Relaxed structures: Pa-3 PtP2(100) on Pm-3m SrTiO3(100)

1 cell of PtP2(100) on 2 of SrTiO3(100), with [001] along [011]; the film is strained by −3.4% and −3.4% in the plane and +1.5% along its normal. The learned potential PET-MAD placed the film on the substrate, for up to three pairs of terminations. DFT then relaxed up to 6 Å on each side of the interface, with the rest of the substrate held and the rest of the film rigid, and the same atoms of each slab alone.

The interface (30 O, 32 P, 16 Pt, 10 Sr and 10 Ti atoms), relaxed in r2SCAN+rVV10:
98
Lattice="3.902 3.902 0 -3.902 3.902 0 0 0 56" pbc="T T F"
O 1.948 1.948 7.349
O 1.948 5.85 7.349
Sr -3.898 3.904 7.557
Sr 0.004 3.904 7.557
Ti -1.95 1.952 9.249
Ti 1.952 1.952 9.249
O -0.001 1.949 9.295
O -1.952 3.9 9.294
O 1.95 3.9 9.294
O -0.001 5.851 9.295
O 1.95 1.949 11.26
Sr -3.9 3.903 11.303
Sr 0.002 3.903 11.303
O 1.95 5.851 11.26
Ti -1.951 1.951 13.195
O 0 1.951 13.195
Ti 1.951 1.951 13.195
O -1.951 3.902 13.195
O 1.951 3.902 13.195
O 0 5.853 13.195
Sr 0 0 15.146
O -1.951 1.951 15.146
O 1.951 1.951 15.146
Sr 0 3.902 15.146
Ti -1.951 1.951 17.097
O 0 1.951 17.097
Ti 1.951 1.951 17.097
O -1.951 3.902 17.097
O 1.951 3.902 17.097
O 0 5.853 17.097
Sr 0 0 19.048
O -1.951 1.951 19.048
O 1.951 1.951 19.048
Sr 0 3.902 19.048
O -0.01 1.978 20.922
O -1.976 3.906 20.895
Ti -1.904 1.968 20.976
Ti -1.931 5.825 21.008
O 1.969 3.914 21.109
O -0.008 5.839 21.059
Sr -3.837 3.886 22.881
Sr 0.057 3.885 22.905
O -1.845 2.213 22.96
O -2.136 5.655 22.957
O 2.075 3.935 24.536
O -0.047 5.806 24.506
Ti -1.83 1.874 24.839
Ti -1.77 6.026 24.876
O -0.075 2.173 25.071
O -2.212 3.984 25.44
P -1.96 4.174 27.038
P 1.026 5.147 27.087
Pt -0.969 6.119 27.65
Pt -0.924 2.237 27.789
P 1.045 3.34 28.25
P 0.146 0.236 28.264
P -1.775 2.133 29.931
P -0.916 5.197 29.899
Pt -2.866 4.081 30.548
Pt 1.036 4.086 30.563
P -0.056 2.138 31.221
P -0.916 6.873 31.22
P -2.032 4.082 32.793
P 1.026 4.923 32.794
Pt -0.924 2.128 33.453
Pt -0.925 6.03 33.454
P 1.026 3.235 34.113
P -3.719 4.078 34.113
P -1.769 2.128 35.691
P -0.925 5.185 35.692
Pt -2.876 4.08 36.353
Pt 1.026 4.079 36.352
P -0.082 2.132 37.011
P -0.925 6.874 37.012
P -2.032 4.082 38.592
P 1.026 4.923 38.592
Pt -0.924 2.128 39.251
Pt -0.925 6.03 39.253
P 1.026 3.235 39.911
P -3.719 4.078 39.912
P -1.769 2.128 41.489
P -0.925 5.185 41.491
Pt -2.876 4.08 42.151
Pt 1.026 4.079 42.15
P -0.082 2.132 42.81
P -0.925 6.874 42.811
P -2.029 4.076 44.391
P 1.021 4.93 44.39
Pt -0.934 2.123 45.036
Pt -0.933 6.022 45.036
P 1.013 3.226 45.702
P -3.734 4.069 45.701
P -1.764 2.118 47.343
P -0.936 5.198 47.344
Pt 1.03 4.04 47.863
Pt -2.917 4.091 47.86
P -0.044 2.14 48.637
P 2.985 3.013 48.64

The strained slab of Pa-3 PtP2(100) alone (32 P and 16 Pt atoms), relaxed in r2SCAN+rVV10:
48
Lattice="3.902 3.902 0 -3.902 3.902 0 0 0 35.84" pbc="T T F"
P -1.989 4.213 7.039
P 1.082 5.044 7.039
Pt -0.944 2.226 7.885
Pt -0.906 6.089 7.885
P 0.235 0.254 8.388
P 1.025 3.366 8.389
P -1.771 2.189 10.002
P -0.942 5.263 10.003
Pt -2.879 4.155 10.664
Pt 1.023 4.154 10.665
P -0.077 2.203 11.332
P 2.974 3.056 11.332
P -2.038 4.155 12.911
P 1.021 4.996 12.912
Pt -0.93 2.201 13.57
Pt -0.93 6.103 13.572
P 0.177 0.249 14.231
P 1.021 3.308 14.23
P -1.774 2.201 15.809
P -0.93 5.258 15.81
Pt -2.882 4.153 16.47
Pt 1.021 4.152 16.469
P -0.087 2.205 17.129
P 2.972 3.045 17.13
P -2.038 4.155 18.71
P 1.021 4.996 18.71
Pt -0.93 2.201 19.369
Pt -0.93 6.103 19.37
P 0.177 0.249 20.03
P 1.021 3.308 20.029
P -1.774 2.201 21.607
P -0.93 5.258 21.608
Pt -2.882 4.153 22.269
Pt 1.021 4.152 22.268
P -0.087 2.205 22.928
P 2.972 3.045 22.928
P -2.034 4.149 24.509
P 1.016 5.003 24.508
Pt -0.939 2.196 25.153
Pt -0.939 6.095 25.154
P 0.163 0.24 25.818
P 1.007 3.299 25.82
P -1.769 2.191 27.461
P -0.941 5.271 27.461
Pt 1.025 4.113 27.981
Pt -2.923 4.164 27.978
P -0.05 2.212 28.754
P 2.979 3.086 28.758

The interface (30 O, 32 P, 16 Pt, 10 Sr and 10 Ti atoms), relaxed in r2SCAN+rVV10:
98
Lattice="3.902 3.902 0 -3.902 3.902 0 0 0 56" pbc="T T F"
Ti 1.89 1.905 7.346
O 0.046 1.98 7.258
O -1.913 3.937 7.252
O 1.989 3.937 7.252
Ti 1.89 5.806 7.346
O 0.046 5.881 7.258
Sr -0.035 3.886 9.086
Sr 3.867 3.886 9.086
O -1.932 1.957 9.187
O -1.932 5.859 9.187
O 0.022 1.952 11.137
O -1.923 3.902 11.138
O 1.979 3.902 11.138
O 0.022 5.854 11.137
Ti 1.908 1.948 11.154
Ti 1.908 5.85 11.154
Sr 0 0 13.076
O -1.951 1.951 13.076
O 1.951 1.951 13.076
Sr 0 3.902 13.076
Ti -1.951 1.951 15.027
O 0 1.951 15.027
Ti 1.951 1.951 15.027
O -1.951 3.902 15.027
O 1.951 3.902 15.027
O 0 5.853 15.027
Sr 0 0 16.978
O -1.951 1.951 16.978
O 1.951 1.951 16.978
Sr 0 3.902 16.978
Ti -1.951 1.951 18.929
O 0 1.951 18.929
Ti 1.951 1.951 18.929
O -1.951 3.902 18.929
O 1.951 3.902 18.929
O 0 5.853 18.929
Sr -0.012 0.014 20.838
O -1.959 1.987 20.902
Sr 0 3.911 20.856
O -1.942 5.787 20.899
Ti 1.939 1.982 22.705
O 1.948 3.863 22.799
O 0.043 1.983 22.911
Ti -1.973 1.992 22.956
O -1.957 3.959 23.033
O -0.053 5.87 22.955
Sr -0.077 0.077 24.681
O 1.987 5.651 24.718
Sr 0.013 3.944 24.806
O 1.886 2.237 25.537
P -1.644 6.156 27.132
P -2.543 3.171 27.211
Pt -0.637 4.215 27.901
Pt 3.289 4.178 27.91
P 0.47 2.233 28.416
P 1.322 5.3 28.415
P -1.491 4.108 30.104
P -0.631 7.168 30.095
Pt 1.319 2.172 30.733
Pt 1.316 6.067 30.757
P -0.633 1.059 31.403
P 0.206 4.125 31.405
P 2.151 2.164 32.98
P -2.594 3.005 32.981
Pt -0.642 4.112 33.64
Pt 3.259 4.112 33.641
P 0.465 2.16 34.301
P 1.308 5.219 34.3
P 3.259 3.267 35.879
P -1.487 4.112 35.878
Pt 1.308 2.162 36.54
Pt 1.308 6.063 36.539
P -0.643 1.054 37.199
P 0.2 4.116 37.198
P 2.151 2.164 38.779
P -2.594 3.005 38.78
Pt -0.642 4.112 39.438
Pt 3.259 4.112 39.44
P 0.465 2.16 40.099
P 1.308 5.219 40.098
P 3.259 3.267 41.678
P -1.487 4.112 41.676
Pt 1.308 2.162 42.338
Pt 1.308 6.063 42.337
P -0.643 1.054 42.998
P 0.2 4.116 42.997
P 2.155 2.158 44.579
P -2.599 3.012 44.578
Pt -0.652 4.107 45.223
Pt 3.251 4.104 45.224
P 0.45 2.151 45.888
P 1.294 5.21 45.889
P 3.248 3.28 47.531
P -1.482 4.101 47.531
Pt 1.266 2.173 48.047
Pt 1.312 6.024 48.05
P -0.635 1.095 48.827
P 0.237 4.123 48.824
